Relaxed structures from a DFT study of the gas-phase reaction Si(CH3)2(N(CH3)2)2 + SiH3OH → Si(CH3)2(OSiH3)(N(CH3)2) + HN(CH3)2; second reactant: a molecular model of a lone silanol, in its smallest model, surface modeled: silica

They can include metastable forms and fragments. Learned potentials proposed many of the starting structures.

A free molecule (4 C, 15 H, 1 N, 1 O and 2 Si atoms, singlet), relaxed in ωB97X-D3(BJ):
23
pbc="F F F"
C -0.014 2.026 0.65
H -0.87 2.232 -0.007
H 0.712 2.852 0.526
H -0.376 2.056 1.696
N 0.59 0.749 0.327
C 1.744 0.439 1.15
H 2.147 -0.553 0.9
H 2.553 1.179 1.004
H 1.487 0.431 2.227
Si -0.082 -0.413 -0.746
C 1.241 -1.276 -1.729
H 0.783 -2.035 -2.384
H 1.966 -1.794 -1.084
H 1.791 -0.561 -2.361
C -1.339 0.4 -1.853
H -2.207 0.772 -1.287
H -0.907 1.241 -2.419
H -1.712 -0.342 -2.577
O -0.86 -1.608 0.113
Si -1.506 -1.475 1.611
H -0.445 -1.437 2.654
H -2.32 -0.233 1.732
H -2.38 -2.649 1.857

The reactants' complex (6 C, 22 H, 2 N, 1 O and 2 Si atoms, singlet), relaxed in ωB97X-D3(BJ):
33
pbc="F F F"
C -0.874 1.978 -0.584
H -1.009 3.075 -0.576
H -1.854 1.525 -0.833
H -0.178 1.732 -1.399
N -0.364 1.509 0.691
C -1.219 1.853 1.808
H -1.345 2.949 1.882
H -0.786 1.503 2.755
H -2.232 1.412 1.714
Si 0.874 0.321 0.741
C 2.316 0.816 -0.334
H 3.191 0.171 -0.158
H 2.613 1.85 -0.1
H 2.067 0.759 -1.404
C 1.422 0.066 2.51
H 2.27 -0.637 2.531
H 0.626 -0.359 3.141
H 1.76 1.008 2.97
N 0.25 -1.192 0.08
C -1.042 -1.631 0.598
H -0.965 -2.076 1.61
H -1.737 -0.78 0.646
H -1.484 -2.391 -0.069
C 1.192 -2.304 -0.034
H 2.145 -1.954 -0.456
H 0.792 -3.074 -0.715
H 1.397 -2.785 0.942
O -0.099 -0.8 -2.628
H -0.007 -0.876 -1.642
Si -1.573 -0.488 -3.262
H -1.759 -1.305 -4.491
H -2.661 -0.818 -2.295
H -1.725 0.946 -3.639
